Relaxed structures from a DFT study of N on S's site beside a vacancy of S across the layer in free-standing monolayer 2H-MoS2

They can include metastable forms and reference structures, such as a clean host or a free molecule. Learned potentials proposed many of the starting structures, and made any amorphous part.

A slab (Mo36NS70, charge +2, net moment 1 μB), relaxed in r2SCAN+rVV10:
107
Lattice="19.0338 0 0 -9.5169 16.4837 0 0 0 19" pbc="T T F"
S 3.145 1.842 7.936
S 6.346 1.83 7.945
S 12.687 1.83 7.944
S 15.888 1.843 7.934
S 1.582 4.55 7.935
S -1.583 4.55 7.935
S 4.767 4.583 7.942
S 7.933 4.577 7.945
S 11.099 4.577 7.944
S 14.266 4.583 7.941
S -3.173 7.328 7.944
S 3.172 7.327 7.944
S 6.345 7.328 7.944
S 9.516 7.326 7.947
S 12.688 7.329 7.944
S 7.928 10.071 7.945
S 11.105 10.071 7.945
S -6.343 12.819 7.945
S 6.343 12.819 7.944
S 9.517 12.81 7.942
S -7.953 15.584 7.936
S 7.954 15.584 7.935
S 9.516 1.829 7.953
S 0 7.302 7.957
S -4.757 10.074 7.953
S -1.585 10.068 7.96
S 1.585 10.068 7.96
S 4.756 10.074 7.953
S -3.177 12.824 7.961
S 0 12.82 7.965
S 3.176 12.824 7.96
S -4.779 15.579 7.959
S -1.592 15.569 7.96
S 1.591 15.569 7.96
S 4.779 15.58 7.958
Mo 3.134 0.021 9.507
Mo 6.333 0.008 9.509
Mo 9.517 0.002 9.511
Mo 12.7 0.009 9.507
Mo 15.899 0.022 9.505
Mo 4.758 2.747 9.49
Mo 7.927 2.749 9.503
Mo 11.106 2.749 9.503
Mo 14.275 2.747 9.488
Mo 1.597 2.754 9.481
Mo 17.435 2.754 9.481
Mo -3.173 5.494 9.488
Mo 0 5.451 9.505
Mo 3.172 5.494 9.489
Mo 6.349 5.497 9.497
Mo 9.516 5.494 9.5
Mo 12.684 5.497 9.497
Mo -1.589 8.227 9.508
Mo 1.588 8.227 9.507
Mo 4.758 8.237 9.503
Mo 7.93 8.242 9.5
Mo 11.103 8.242 9.5
Mo 14.275 8.237 9.503
Mo -3.175 10.987 9.511
Mo 0 10.983 9.515
Mo 3.174 10.987 9.511
Mo 6.348 10.99 9.503
Mo 9.517 10.983 9.497
Mo 12.685 10.99 9.503
Mo -7.93 13.735 9.49
Mo -4.772 13.741 9.509
Mo -1.591 13.739 9.515
Mo 1.591 13.739 9.515
Mo 4.772 13.741 9.507
Mo 7.93 13.736 9.489
Mo 9.517 16.467 9.483
N -0.001 1.83 10.036
S 4.76 4.58 11.043
S 14.272 4.58 11.042
S 9.516 12.817 11.043
S 6.334 1.841 11.059
S 9.517 1.837 11.059
S 12.699 1.84 11.058
S 3.132 1.865 11.06
S 15.9 1.864 11.059
S -1.596 4.528 11.059
S 1.594 4.528 11.059
S 7.93 4.581 11.056
S 11.103 4.581 11.055
S -3.176 7.312 11.059
S 0 7.295 11.055
S 3.175 7.312 11.058
S 6.346 7.324 11.056
S 9.516 7.326 11.054
S 12.686 7.324 11.056
S -4.764 10.07 11.059
S -1.589 10.062 11.064
S 1.589 10.062 11.063
S 4.763 10.07 11.059
S 7.932 10.071 11.056
S 11.1 10.071 11.056
S -6.357 12.823 11.06
S -3.183 12.823 11.064
S 0 12.82 11.066
S 3.183 12.824 11.063
S 6.357 12.824 11.059
S -7.979 15.584 11.061
S -4.785 15.583 11.057
S -1.594 15.575 11.064
S 1.595 15.575 11.063
S 4.785 15.583 11.055
S 7.978 15.584 11.06

A slab (Mo36NS70, charge +2, net moment 3 μB), relaxed in r2SCAN+rVV10:
107
Lattice="19.0338 0 0 -9.5169 16.4837 0 0 0 19" pbc="T T F"
S 3.177 1.829 7.913
S 6.357 1.829 7.931
S 9.517 1.827 7.934
S 12.677 1.83 7.932
S 15.857 1.83 7.917
S 4.768 4.577 7.938
S 7.935 4.58 7.931
S 11.1 4.58 7.932
S 14.266 4.577 7.941
S -3.176 7.313 7.94
S 0 7.312 7.944
S 3.175 7.314 7.937
S 6.346 7.328 7.931
S 9.517 7.328 7.931
S 12.689 7.328 7.933
S -4.759 10.072 7.936
S -1.588 10.063 7.94
S 1.587 10.064 7.939
S 4.759 10.072 7.934
S 7.93 10.075 7.929
S 11.104 10.075 7.93
S -6.347 12.827 7.932
S -3.176 12.82 7.939
S 0 12.815 7.94
S 3.175 12.82 7.939
S 6.348 12.828 7.932
S 9.517 12.824 7.931
S -7.961 15.61 7.935
S -4.771 15.573 7.943
S -1.588 15.565 7.939
S 1.588 15.565 7.939
S 4.771 15.573 7.944
S 7.962 15.611 7.936
S -1.585 4.521 7.958
S 1.584 4.521 7.955
Mo 0.002 0.034 9.484
Mo 3.156 0.019 9.496
Mo 6.343 0.003 9.492
Mo 12.691 0.003 9.493
Mo 15.877 0.019 9.497
Mo 1.684 2.716 9.523
Mo 4.782 2.746 9.486
Mo 7.936 2.748 9.488
Mo 11.097 2.748 9.489
Mo 14.251 2.745 9.489
Mo 17.348 2.718 9.53
Mo 0.001 5.489 9.504
Mo 3.176 5.485 9.495
Mo 6.352 5.497 9.487
Mo 9.517 5.497 9.487
Mo 12.682 5.497 9.489
Mo 15.858 5.485 9.498
Mo -1.591 8.228 9.496
Mo 1.591 8.228 9.494
Mo 4.761 8.239 9.489
Mo 7.933 8.245 9.485
Mo 11.101 8.245 9.486
Mo 14.273 8.24 9.491
Mo -6.348 10.994 9.487
Mo -3.176 10.986 9.492
Mo 0 10.981 9.493
Mo 3.176 10.986 9.49
Mo 6.348 10.993 9.485
Mo 9.517 10.991 9.482
Mo -7.932 13.749 9.48
Mo -4.766 13.738 9.492
Mo -1.588 13.734 9.493
Mo 1.588 13.734 9.493
Mo 4.766 13.737 9.491
Mo 7.933 13.75 9.48
Mo 0 16.481 9.492
N 0 1.926 9.99
S 6.358 1.832 11.048
S 9.516 1.831 11.046
S 12.674 1.831 11.049
S 4.774 4.579 11.043
S 7.936 4.581 11.043
S 11.097 4.581 11.044
S 14.259 4.579 11.046
S 3.181 7.317 11.049
S 6.35 7.329 11.042
S 9.516 7.33 11.04
S 12.684 7.33 11.044
S -4.764 10.074 11.044
S -1.589 10.066 11.046
S 1.59 10.065 11.045
S 4.764 10.073 11.042
S 7.933 10.076 11.038
S 11.1 10.076 11.039
S -6.356 12.827 11.041
S -3.177 12.819 11.045
S 0 12.816 11.046
S 3.178 12.819 11.045
S 6.356 12.826 11.04
S 9.517 12.824 11.029
S -7.976 15.6 11.041
S -4.769 15.573 11.044
S -1.588 15.567 11.046
S 1.588 15.566 11.046
S 4.769 15.572 11.044
S 7.977 15.6 11.041
S 3.195 1.84 11.083
S 15.837 1.838 11.087
S -1.576 4.566 11.07
S 1.578 4.564 11.066
S -3.18 7.318 11.051
S 0.001 7.32 11.05

A slab (Mo36NS70, charge +1), relaxed in r2SCAN+rVV10:
107
Lattice="19.0338 0 0 -9.5169 16.4837 0 0 0 19" pbc="T T F"
S 3.147 1.842 7.936
S 6.346 1.83 7.941
S 9.517 1.829 7.948
S 12.687 1.83 7.94
S 15.888 1.842 7.935
S -1.583 4.55 7.935
S 1.583 4.55 7.936
S 4.768 4.584 7.94
S 7.934 4.577 7.941
S 11.099 4.577 7.94
S 14.266 4.584 7.939
S -3.173 7.328 7.94
S 3.173 7.327 7.94
S 6.345 7.329 7.94
S 9.517 7.326 7.942
S 12.688 7.329 7.94
S -4.757 10.074 7.948
S 4.757 10.074 7.948
S 7.928 10.07 7.94
S 11.105 10.071 7.941
S -6.343 12.819 7.941
S 6.343 12.819 7.941
S 9.517 12.81 7.94
S -7.953 15.584 7.937
S 7.953 15.584 7.937
S 0 7.302 7.956
S -1.585 10.068 7.954
S 1.585 10.068 7.954
S -3.177 12.824 7.955
S 0 12.82 7.958
S 3.176 12.824 7.954
S -4.779 15.579 7.957
S -1.591 15.569 7.955
S 1.591 15.569 7.954
S 4.78 15.58 7.956
Mo 3.136 0.021 9.508
Mo 6.335 0.008 9.507
Mo 9.517 0.001 9.508
Mo 12.699 0.008 9.506
Mo 15.898 0.021 9.507
Mo 4.76 2.747 9.49
Mo 7.928 2.749 9.501
Mo 11.106 2.749 9.501
Mo 14.274 2.747 9.489
Mo 1.599 2.755 9.486
Mo 17.436 2.754 9.485
Mo -3.173 5.495 9.489
Mo 0 5.452 9.507
Mo 3.173 5.495 9.49
Mo 6.35 5.498 9.496
Mo 9.517 5.494 9.498
Mo 12.683 5.497 9.495
Mo -1.589 8.229 9.506
Mo 1.589 8.229 9.505
Mo 4.759 8.238 9.501
Mo 7.93 8.242 9.498
Mo 11.103 8.242 9.498
Mo 14.275 8.238 9.501
Mo -3.174 10.987 9.508
Mo 0 10.983 9.511
Mo 3.174 10.988 9.508
Mo 6.347 10.99 9.501
Mo 9.517 10.982 9.496
Mo 12.686 10.99 9.501
Mo -7.93 13.735 9.491
Mo -4.771 13.74 9.507
Mo -1.591 13.738 9.511
Mo 1.591 13.738 9.511
Mo 4.771 13.74 9.506
Mo 7.93 13.735 9.49
Mo 9.517 16.467 9.487
N 0.001 1.83 10.04
S 4.763 4.582 11.044
S 14.27 4.581 11.043
S 9.517 12.814 11.045
S 6.338 1.84 11.06
S 9.517 1.836 11.059
S 12.697 1.84 11.059
S 3.136 1.864 11.063
S 15.898 1.864 11.061
S -1.597 4.53 11.061
S 1.596 4.531 11.062
S 7.932 4.581 11.056
S 11.102 4.581 11.056
S -3.176 7.315 11.059
S 0 7.299 11.056
S 3.176 7.315 11.06
S 6.347 7.325 11.056
S 9.517 7.326 11.054
S 12.686 7.325 11.056
S -4.762 10.07 11.059
S -1.588 10.064 11.063
S 1.588 10.064 11.063
S 4.762 10.07 11.059
S 7.932 10.07 11.056
S 11.101 10.07 11.056
S -6.355 12.821 11.061
S -3.181 12.823 11.064
S 0 12.82 11.065
S 3.181 12.823 11.063
S 6.355 12.822 11.06
S -7.977 15.582 11.063
S -4.781 15.581 11.057
S -1.593 15.574 11.064
S 1.593 15.574 11.063
S 4.781 15.581 11.056
S 7.977 15.582 11.062

A slab (Mo36NS70, charge +1, net moment 2 μB), relaxed in r2SCAN+rVV10:
107
Lattice="19.0338 0 0 -9.5169 16.4837 0 0 0 19" pbc="T T F"
S 3.124 1.838 7.932
S 6.338 1.831 7.928
S 9.515 1.832 7.933
S 12.695 1.84 7.938
S 1.568 4.531 7.932
S -1.585 4.582 7.917
S 4.757 4.577 7.928
S 7.929 4.577 7.927
S 11.099 4.578 7.931
S 14.27 4.586 7.939
S -3.176 7.336 7.93
S 0.003 7.311 7.942
S 3.169 7.319 7.927
S 6.343 7.325 7.926
S 9.514 7.324 7.928
S 12.686 7.328 7.93
S -4.755 10.075 7.932
S -1.583 10.072 7.936
S 1.588 10.069 7.936
S 4.759 10.07 7.932
S 7.929 10.07 7.93
S 11.104 10.068 7.93
S -6.337 12.811 7.93
S -3.171 12.824 7.936
S 0.003 12.822 7.937
S 3.179 12.822 7.937
S 6.355 12.821 7.937
S 9.522 12.812 7.938
S -7.926 15.567 7.917
S -4.768 15.577 7.942
S -1.588 15.571 7.937
S 1.591 15.572 7.938
S 4.766 15.572 7.945
S 15.909 1.857 7.958
S 7.977 15.597 7.958
Mo 3.15 0.008 9.497
Mo 6.339 0.006 9.492
Mo 9.517 0.003 9.491
Mo 12.694 0.01 9.495
Mo 15.862 0 9.505
Mo 1.561 2.731 9.483
Mo 4.749 2.744 9.48
Mo 7.923 2.748 9.487
Mo 11.1 2.75 9.491
Mo -1.61 2.845 9.528
Mo 14.28 2.753 9.498
Mo -3.183 5.514 9.489
Mo -0.004 5.47 9.497
Mo 3.165 5.487 9.48
Mo 6.344 5.494 9.482
Mo 9.513 5.493 9.486
Mo 12.682 5.5 9.489
Mo -4.761 8.246 9.489
Mo -1.587 8.239 9.492
Mo 1.59 8.233 9.491
Mo 4.756 8.234 9.486
Mo 7.928 8.238 9.485
Mo 11.099 8.239 9.487
Mo -6.342 10.984 9.488
Mo -3.171 10.989 9.491
Mo 0.003 10.987 9.492
Mo 3.176 10.987 9.49
Mo 6.346 10.985 9.49
Mo 9.518 10.98 9.488
Mo -7.919 13.716 9.488
Mo -4.761 13.736 9.493
Mo -1.585 13.739 9.492
Mo 1.591 13.738 9.492
Mo 4.77 13.735 9.495
Mo 7.939 13.738 9.497
Mo -9.442 16.414 9.528
N -0.076 1.787 9.997
S 6.334 1.839 11.046
S 9.511 1.835 11.046
S 3.124 1.858 11.045
S 1.585 4.523 11.044
S 4.757 4.578 11.032
S 7.926 4.579 11.042
S 11.096 4.581 11.045
S 14.266 4.592 11.046
S -3.179 7.338 11.05
S 0.003 7.315 11.046
S 3.174 7.312 11.045
S 6.343 7.321 11.042
S 9.512 7.323 11.043
S 12.684 7.33 11.045
S -4.757 10.073 11.047
S -1.583 10.072 11.047
S 1.59 10.068 11.046
S 4.759 10.066 11.045
S 7.93 10.066 11.044
S 11.104 10.067 11.045
S -6.336 12.808 11.049
S -3.171 12.822 11.048
S 0.003 12.821 11.047
S 3.177 12.819 11.047
S 9.524 12.805 11.045
S -4.766 15.576 11.046
S -1.588 15.573 11.047
S 1.588 15.572 11.047
S 12.688 1.841 11.052
S 15.876 1.828 11.069
S -1.602 4.595 11.083
S 6.353 12.814 11.051
S -7.924 15.545 11.083
S 4.759 15.567 11.05
S 7.936 15.582 11.068

A slab (Mo36NS70, net moment 1 μB), relaxed in r2SCAN+rVV10:
107
Lattice="19.0338 0 0 -9.5169 16.4837 0 0 0 19" pbc="T T F"
S 3.155 1.833 7.927
S 6.347 1.828 7.934
S 9.517 1.827 7.939
S 12.686 1.829 7.936
S 15.879 1.839 7.933
S -1.588 4.527 7.945
S 1.585 4.524 7.941
S 4.76 4.575 7.94
S 7.932 4.575 7.933
S 11.103 4.575 7.935
S 14.274 4.575 7.945
S -3.171 7.318 7.935
S -0.001 7.302 7.943
S 3.17 7.317 7.932
S 6.343 7.324 7.929
S 9.517 7.324 7.929
S 12.691 7.324 7.932
S -4.757 10.073 7.933
S -1.586 10.066 7.937
S 1.585 10.066 7.935
S 4.757 10.073 7.93
S 7.929 10.073 7.922
S 11.106 10.073 7.923
S -6.344 12.827 7.923
S -3.174 12.823 7.937
S 0 12.82 7.94
S 3.174 12.823 7.936
S 6.344 12.828 7.922
S 9.517 12.822 7.919
S -7.948 15.606 7.92
S -4.771 15.577 7.944
S -1.589 15.568 7.941
S 1.589 15.568 7.941
S 4.772 15.578 7.944
S 7.953 15.607 7.921
Mo 0.004 0.03 9.463
Mo 3.151 0.016 9.498
Mo 6.341 0.003 9.496
Mo 12.692 0.004 9.497
Mo 15.883 0.015 9.498
Mo 1.633 2.736 9.517
Mo 4.768 2.739 9.49
Mo 7.93 2.745 9.492
Mo 11.102 2.745 9.494
Mo 14.264 2.739 9.495
Mo 17.394 2.745 9.53
Mo -3.171 5.493 9.496
Mo 0 5.463 9.499
Mo 3.17 5.49 9.491
Mo 6.349 5.495 9.487
Mo 9.517 5.494 9.488
Mo 12.685 5.496 9.491
Mo -4.758 8.24 9.489
Mo -1.588 8.232 9.493
Mo 1.588 8.232 9.491
Mo 4.758 8.239 9.486
Mo 7.93 8.244 9.482
Mo 11.103 8.244 9.483
Mo -6.348 10.996 9.482
Mo -3.173 10.988 9.49
Mo 0 10.984 9.491
Mo 3.173 10.988 9.488
Mo 6.348 10.995 9.481
Mo 9.517 10.99 9.475
Mo -7.933 13.747 9.469
Mo -4.766 13.739 9.49
Mo -1.589 13.736 9.495
Mo 1.589 13.736 9.494
Mo 4.766 13.739 9.489
Mo 7.933 13.748 9.469
Mo 0 16.481 9.496
N -0.004 1.865 10.064
S 9.516 1.831 11.05
S 4.763 4.579 11.04
S 7.932 4.58 11.045
S 11.1 4.58 11.047
S 14.269 4.58 11.045
S 0.001 7.308 11.043
S 3.175 7.32 11.047
S 6.347 7.329 11.041
S 9.516 7.33 11.039
S 12.686 7.33 11.043
S -4.764 10.076 11.041
S -1.587 10.067 11.046
S 1.588 10.067 11.044
S 4.764 10.075 11.039
S 7.933 10.078 11.035
S 11.1 10.078 11.036
S -6.359 12.83 11.039
S -3.179 12.82 11.047
S 0 12.817 11.047
S 3.179 12.82 11.045
S 6.359 12.829 11.038
S 9.517 12.826 11.021
S -7.981 15.596 11.039
S -4.773 15.572 11.047
S 4.773 15.571 11.046
S 7.98 15.597 11.038
S 3.167 1.845 11.075
S 6.348 1.831 11.054
S 12.683 1.83 11.056
S 15.862 1.839 11.081
S -1.581 4.566 11.076
S 1.582 4.558 11.068
S -3.175 7.324 11.051
S -1.589 15.566 11.051
S 1.589 15.566 11.051

A slab (Mo36NS70, net moment 3 μB), relaxed in r2SCAN+rVV10:
107
Lattice="19.0338 0 0 -9.5169 16.4837 0 0 0 19" pbc="T T F"
S 3.125 1.839 7.949
S 6.336 1.83 7.936
S 9.516 1.831 7.931
S 12.699 1.837 7.933
S 15.913 1.847 7.947
S 1.571 4.535 7.946
S -1.582 4.566 7.917
S 7.921 4.574 7.932
S 11.098 4.576 7.928
S 14.275 4.58 7.935
S -3.175 7.332 7.922
S 0.001 7.321 7.936
S 3.168 7.319 7.934
S 6.337 7.319 7.932
S 9.51 7.321 7.927
S 12.685 7.324 7.924
S -4.757 10.074 7.922
S -1.582 10.075 7.924
S 1.59 10.073 7.929
S 4.759 10.072 7.931
S 7.926 10.069 7.928
S 11.1 10.069 7.924
S -6.341 12.815 7.923
S -3.169 12.823 7.925
S 0.006 12.824 7.928
S 3.181 12.824 7.931
S 6.355 12.825 7.932
S 9.519 12.818 7.935
S -7.941 15.578 7.919
S -4.764 15.571 7.938
S -1.585 15.571 7.93
S 1.594 15.573 7.932
S 4.77 15.573 7.942
S 7.972 15.602 7.947
S 4.742 4.568 7.95
Mo 6.346 0 9.49
Mo 9.52 0 9.486
Mo 12.696 0.007 9.491
Mo 15.867 0.001 9.502
Mo 4.755 2.731 9.502
Mo 7.928 2.744 9.489
Mo 11.104 2.747 9.486
Mo 14.281 2.749 9.493
Mo -1.613 2.825 9.532
Mo -3.181 5.511 9.484
Mo -0.014 5.489 9.494
Mo 3.159 5.5 9.501
Mo 6.338 5.49 9.492
Mo 9.512 5.491 9.484
Mo 12.684 5.495 9.483
Mo -4.761 8.244 9.478
Mo -1.589 8.246 9.483
Mo 1.587 8.243 9.489
Mo 4.755 8.241 9.488
Mo 7.926 8.238 9.484
Mo 11.099 8.238 9.48
Mo -6.343 10.985 9.479
Mo -3.17 10.99 9.479
Mo 0.003 10.992 9.482
Mo 3.175 10.991 9.485
Mo 6.346 10.989 9.486
Mo 9.516 10.982 9.483
Mo -7.921 13.719 9.485
Mo -4.757 13.731 9.484
Mo -1.583 13.737 9.483
Mo 1.592 13.739 9.485
Mo 4.768 13.737 9.49
Mo 7.936 13.738 9.493
Mo -9.466 16.421 9.535
Mo -6.357 16.472 9.496
Mo 1.621 2.771 9.552
N -0.048 1.801 9.967
S 9.519 1.83 11.042
S 12.692 1.838 11.048
S 4.753 4.575 11.048
S 7.928 4.576 11.044
S 11.099 4.579 11.04
S 14.269 4.589 11.039
S -3.179 7.339 11.04
S -0.006 7.33 11.041
S 6.341 7.324 11.043
S 9.514 7.323 11.038
S 12.686 7.328 11.036
S -4.757 10.073 11.034
S -1.586 10.077 11.037
S 1.586 10.078 11.041
S 4.759 10.075 11.042
S 7.929 10.068 11.04
S 11.104 10.067 11.036
S -6.337 12.807 11.041
S -3.169 12.818 11.037
S 0.004 12.822 11.038
S 3.177 12.822 11.042
S 6.352 12.818 11.048
S 9.523 12.807 11.04
S -4.758 15.56 11.043
S -1.582 15.565 11.041
S 1.59 15.57 11.042
S 4.761 15.568 11.048
S 3.165 1.81 11.077
S 6.349 1.826 11.051
S 15.875 1.827 11.071
S -1.595 4.604 11.081
S 1.566 4.586 11.077
S 3.17 7.334 11.05
S -7.915 15.546 11.083
S 7.934 15.579 11.074

A slab (Mo36NS70, charge +1), relaxed in HSE06:
107
Lattice="18.902 0 0 -9.451 16.3696 0 0 0 19" pbc="T T F"
S 3.129 1.831 7.943
S 6.303 1.818 7.949
S 12.599 1.818 7.949
S 15.773 1.831 7.943
S -1.575 4.522 7.943
S 1.575 4.522 7.943
S 7.879 4.546 7.949
S 11.023 4.546 7.949
S 4.736 4.553 7.948
S 14.166 4.553 7.948
S -3.151 7.278 7.949
S 3.151 7.278 7.949
S 6.302 7.279 7.948
S 12.6 7.279 7.949
S 7.873 10.001 7.949
S 11.029 10.001 7.949
S -6.298 12.73 7.949
S 6.298 12.73 7.949
S 9.451 12.72 7.949
S -7.897 15.472 7.943
S 7.897 15.472 7.943
S 9.451 1.816 7.957
S 0 7.251 7.965
S 9.451 7.275 7.95
S -4.723 10.005 7.957
S -1.574 9.998 7.963
S 1.574 9.998 7.963
S 4.723 10.005 7.956
S -3.154 12.735 7.963
S 0 12.732 7.967
S 3.154 12.735 7.963
S -4.747 15.472 7.966
S -1.58 15.461 7.963
S 1.58 15.461 7.963
S 4.747 15.472 7.966
Mo 3.113 0.022 9.508
Mo 6.292 0.009 9.507
Mo 9.451 0.001 9.508
Mo 12.611 0.009 9.507
Mo 15.789 0.022 9.507
Mo 1.59 2.737 9.487
Mo 4.728 2.729 9.491
Mo 7.873 2.73 9.501
Mo 11.029 2.73 9.501
Mo 14.174 2.729 9.491
Mo 17.313 2.736 9.486
Mo 0 5.413 9.507
Mo -3.152 5.458 9.49
Mo 3.152 5.458 9.491
Mo 6.307 5.46 9.496
Mo 9.451 5.456 9.498
Mo 12.595 5.46 9.496
Mo -1.578 8.172 9.506
Mo 1.578 8.172 9.506
Mo 4.726 8.182 9.501
Mo 7.875 8.185 9.498
Mo 11.027 8.185 9.498
Mo 14.176 8.182 9.501
Mo -3.152 10.912 9.508
Mo 0 10.908 9.511
Mo 3.152 10.912 9.508
Mo 6.303 10.914 9.501
Mo 9.451 10.905 9.496
Mo 12.599 10.914 9.501
Mo -7.875 13.639 9.491
Mo -4.738 13.645 9.507
Mo -1.58 13.644 9.512
Mo 1.58 13.644 9.512
Mo 4.738 13.645 9.507
Mo 7.875 13.639 9.491
Mo 9.451 16.352 9.488
N 0 1.818 10.032
S 7.877 4.55 11.048
S 11.025 4.55 11.048
S 4.732 4.551 11.036
S 14.17 4.551 11.036
S 0 7.248 11.048
S 6.304 7.275 11.048
S 9.451 7.275 11.046
S 12.598 7.275 11.048
S 7.877 10.001 11.048
S 11.025 10.001 11.048
S 9.451 12.724 11.036
S -4.749 15.474 11.049
S 4.749 15.474 11.048
S 6.295 1.827 11.053
S 9.451 1.823 11.051
S 12.607 1.827 11.052
S 3.118 1.855 11.055
S 15.785 1.855 11.054
S -1.59 4.5 11.054
S 1.59 4.501 11.054
S -3.155 7.266 11.052
S 3.155 7.266 11.052
S -4.729 10.001 11.051
S -1.577 9.994 11.056
S 1.577 9.994 11.056
S 4.729 10.001 11.051
S -6.311 12.732 11.053
S -3.159 12.734 11.056
S 0 12.732 11.057
S 3.159 12.734 11.056
S 6.311 12.732 11.053
S -7.923 15.47 11.055
S -1.582 15.466 11.056
S 1.582 15.466 11.056
S 7.923 15.47 11.055

A slab (Mo36NS70, net moment 1 μB), relaxed in HSE06:
107
Lattice="18.902 0 0 -9.451 16.3696 0 0 0 19" pbc="T T F"
S 3.137 1.824 7.939
S 6.305 1.815 7.942
S 9.451 1.814 7.946
S 12.597 1.815 7.943
S 15.765 1.824 7.94
S 7.877 4.544 7.941
S 11.026 4.544 7.942
S -3.149 7.266 7.942
S 3.15 7.267 7.942
S 6.3 7.274 7.938
S 9.451 7.274 7.937
S 12.603 7.273 7.938
S -4.725 10.003 7.939
S -1.575 9.997 7.943
S 1.575 9.997 7.943
S 4.724 10.003 7.94
S 7.873 10.003 7.931
S 11.028 10.003 7.931
S -6.301 12.739 7.931
S -3.153 12.734 7.944
S 0 12.731 7.947
S 3.152 12.734 7.944
S 6.3 12.738 7.931
S 9.451 12.732 7.927
S -7.895 15.497 7.93
S -1.578 15.46 7.948
S 1.578 15.46 7.948
S 7.896 15.497 7.931
S -1.578 4.496 7.953
S 1.579 4.497 7.952
S 4.728 4.544 7.951
S 14.175 4.543 7.952
S 0 7.252 7.951
S -4.739 15.47 7.952
S 4.739 15.47 7.953
Mo 0 0.035 9.466
Mo 3.128 0.014 9.498
Mo 6.298 0.003 9.496
Mo 12.604 0.003 9.496
Mo 15.774 0.013 9.499
Mo 1.626 2.721 9.526
Mo 4.738 2.72 9.492
Mo 7.876 2.726 9.492
Mo 11.025 2.726 9.493
Mo 14.164 2.719 9.494
Mo 17.275 2.722 9.53
Mo 0.001 5.429 9.501
Mo -3.149 5.454 9.496
Mo 3.15 5.454 9.495
Mo 6.306 5.458 9.489
Mo 9.451 5.456 9.487
Mo 12.597 5.457 9.49
Mo -4.725 8.183 9.487
Mo -1.578 8.176 9.491
Mo 1.577 8.176 9.491
Mo 4.726 8.183 9.487
Mo 7.876 8.187 9.482
Mo 11.027 8.187 9.482
Mo -6.305 10.919 9.481
Mo -3.152 10.912 9.488
Mo 0 10.908 9.491
Mo 3.151 10.912 9.489
Mo 6.304 10.919 9.481
Mo 9.451 10.913 9.475
Mo -4.733 13.644 9.489
Mo -1.578 13.64 9.493
Mo 1.577 13.64 9.493
Mo 4.733 13.644 9.489
Mo -7.879 13.652 9.47
Mo 7.879 13.651 9.47
Mo 0 16.367 9.495
N 0 1.86 10.077
S 6.307 1.817 11.046
S 9.451 1.817 11.041
S 12.594 1.817 11.047
S 4.733 4.548 11.034
S 7.879 4.548 11.038
S 11.023 4.548 11.038
S 14.169 4.548 11.035
S -3.154 7.273 11.041
S 0 7.261 11.036
S 3.154 7.272 11.041
S 6.304 7.279 11.034
S 9.451 7.279 11.03
S 12.598 7.279 11.034
S -4.731 10.006 11.031
S -1.577 9.998 11.036
S 1.577 9.998 11.036
S 4.731 10.006 11.032
S 7.879 10.008 11.027
S 11.023 10.008 11.027
S -6.315 12.74 11.03
S -3.157 12.731 11.037
S 0 12.728 11.038
S 3.156 12.731 11.037
S 6.315 12.74 11.031
S 9.451 12.735 11.014
S -7.928 15.486 11.031
S -4.739 15.463 11.038
S -1.578 15.458 11.042
S 1.577 15.458 11.042
S 4.739 15.463 11.038
S 7.927 15.486 11.031
S 3.153 1.831 11.071
S 15.747 1.828 11.073
S -1.57 4.538 11.068
S 1.572 4.537 11.065

A slab (Mo36NS70, charge -1, net moment 2 μB), relaxed in r2SCAN+rVV10:
107
Lattice="19.0338 0 0 -9.5169 16.4837 0 0 0 19" pbc="T T F"
S 3.131 1.841 7.933
S 6.338 1.828 7.928
S 9.517 1.828 7.929
S 12.695 1.828 7.928
S 15.902 1.841 7.934
S -1.575 4.538 7.933
S 1.575 4.538 7.933
S 4.75 4.573 7.939
S 7.928 4.575 7.927
S 11.106 4.575 7.927
S 14.284 4.573 7.94
S -3.167 7.321 7.928
S 0 7.312 7.938
S 3.167 7.322 7.927
S 6.341 7.324 7.927
S 9.517 7.325 7.927
S 12.693 7.324 7.927
S -4.757 10.074 7.929
S -1.585 10.07 7.929
S 1.585 10.07 7.929
S 4.756 10.074 7.929
S 7.93 10.076 7.927
S 11.104 10.076 7.927
S -6.346 12.827 7.928
S -3.174 12.822 7.929
S 0 12.82 7.929
S 3.174 12.823 7.929
S 6.345 12.827 7.928
S 9.517 12.83 7.94
S -7.961 15.597 7.934
S -4.771 15.574 7.939
S -1.589 15.567 7.929
S 1.589 15.568 7.929
S 4.771 15.574 7.94
S 7.96 15.597 7.935
Mo 3.158 0.007 9.495
Mo 6.343 0.001 9.487
Mo 12.69 0.001 9.488
Mo 15.875 0.007 9.496
Mo 4.758 2.737 9.488
Mo 7.928 2.743 9.483
Mo 11.106 2.743 9.483
Mo 14.276 2.737 9.489
Mo 1.613 2.763 9.526
Mo 17.42 2.763 9.526
Mo -3.164 5.499 9.489
Mo 0 5.478 9.495
Mo 3.164 5.499 9.488
Mo 6.344 5.494 9.483
Mo 9.517 5.491 9.481
Mo 12.689 5.493 9.484
Mo -4.755 8.24 9.483
Mo -1.587 8.24 9.487
Mo 1.587 8.24 9.487
Mo 4.754 8.24 9.483
Mo 7.929 8.242 9.481
Mo 11.105 8.242 9.481
Mo -6.344 10.992 9.483
Mo -3.17 10.99 9.483
Mo 0 10.988 9.484
Mo 3.17 10.99 9.483
Mo 6.343 10.992 9.483
Mo 9.517 10.989 9.484
Mo -7.923 13.741 9.489
Mo -4.76 13.736 9.487
Mo -1.587 13.736 9.484
Mo 1.587 13.736 9.484
Mo 4.76 13.736 9.488
Mo 7.922 13.74 9.489
Mo 0 16.48 9.484
Mo 9.517 16.451 9.527
N 0 1.831 10.062
S 6.344 1.829 11.044
S 9.516 1.829 11.037
S 12.689 1.829 11.045
S 4.757 4.578 11.034
S 7.93 4.577 11.037
S 11.103 4.577 11.037
S 14.276 4.578 11.036
S -3.171 7.326 11.045
S 0 7.32 11.041
S 3.171 7.326 11.044
S 6.343 7.326 11.036
S 9.517 7.325 11.034
S 12.69 7.326 11.037
S -4.757 10.073 11.037
S -1.586 10.073 11.04
S 1.585 10.073 11.04
S 4.757 10.073 11.037
S 7.929 10.073 11.037
S 11.104 10.073 11.037
S -6.343 12.821 11.045
S -3.172 12.821 11.04
S 0 12.82 11.038
S 3.172 12.82 11.04
S 6.343 12.82 11.045
S 9.517 12.821 11.035
S -4.764 15.57 11.041
S -1.587 15.566 11.04
S 1.586 15.566 11.04
S 4.763 15.57 11.042
S 3.164 1.828 11.072
S 15.869 1.828 11.073
S -1.579 4.573 11.072
S 1.58 4.573 11.072
S -7.932 15.576 11.073
S 7.933 15.575 11.073
